Crystal record: Sc3Rh2Ag (P4/mmm)

The starting structure is a guess, made by putting other elements into another crystal's structure, and relaxing or resizing it with learned potentials.

Our DFT code relaxed the cell in r2SCAN, with our DFT code's soft PAW datasets, plane waves to 500 eV, Gaussian smearing of 0.1 eV. A copy was also relaxed with PBEsol (our DFT code).

Computing times, on virtual CPUs of a shared AMD EPYC server
Method | k-points | One run
r2SCAN (our DFT code) | 11×11×4 | 40 s on 1 CPU
PBEsol (our DFT code) | 11×11×4 | 37 s on 1 CPU
r2SCAN+SOC (VASP) | 11×11×4 | not given
r2SCAN+rVV10 (VASP) | 11×11×4 | not given
HSE06 (our DFT code) | 9×9×3 | 32 s on 4 CPUs
PBEsol+DMFT (w2dynamics) | 14×14×4 | not given
One run is the wall time to compute the 6-atom cell from scratch, at fixed geometry with those k-points, plus any analysis of its bands, orbitals and charges, which differs between methods. DMFT's k-points and times are for primitive cells, which can have fewer atoms, and one run covers its bands and all the iterations of its loop.

The plasma energy is the unscreened one, from the bands' slopes on the Fermi surface, which was sampled on a fine grid of its own, and not on the k-mesh. It is not the plasmon's energy, which is shifted by transitions between bands. Among metals that have been measured, Drude fits to optical data mostly come within 10% of such values for simple and noble metals. They are up to about 40% lower for transition metals and their compounds, and lower still for strongly correlated ones. The mean over directions is a root mean square. The resistivity is only the part that phonons cause in a perfect, ordered crystal, by the Boltzmann equation with harmonic phonons and no thermal expansion. In tests, half of 74 compounds measured 1.1 to 2 times r2SCAN's value, or 1.2 to 2.1 times PBEsol's, in part from their defects. A quarter measured more, carbides often several times as much, and a few about a third less than was computed. The mean over directions is the inverse of the mean conductivity, and is near a polycrystal's value.

data_Sc3Rh2Ag
_symmetry_space_group_name_H-M 'P4/mmm'
_symmetry_Int_Tables_number 123
_cell_length_a 3.194
_cell_length_b 3.194
_cell_length_c 10.414
_cell_angle_alpha 90
_cell_angle_beta 90
_cell_angle_gamma 90
loop_
_atom_site_label
_atom_site_fract_x
_atom_site_fract_y
_atom_site_fract_z
Sc1 0 0 0
Sc2 0 0 0.3124
Rh1 0.5 0.5 0.1594
Ag1 0.5 0.5 0.5

Property | Method and value
Formation energy (eV/atom) | r2SCAN gives −0.824, PBEsol gives −0.771
Volume per atom (Å³) | r2SCAN gives 17.70, PBEsol gives 17.26
Resistivity from phonons at 300 K (mean over directions), in μΩ cm | r2SCAN gives 12.6, PBEsol gives 13.0
Drude plasma energy (mean over directions), in eV | r2SCAN gives 4.69, PBEsol gives 4.68

It has no band gap in r2SCAN. It has none in HSE06 either. Dynamical mean-field theory (PBEsol+DMFT in w2dynamics; U = 4.5 eV and J = 0.67 eV on Rh d) describes the paramagnet at 600 K. Such results depend on U and J. The paramagnet is a Fermi liquid. It has a mass enhancement of 1.0 and no large unscreened d moment.

At 0 K, r2SCAN finds no imaginary vibration in a supercell of 192 atoms.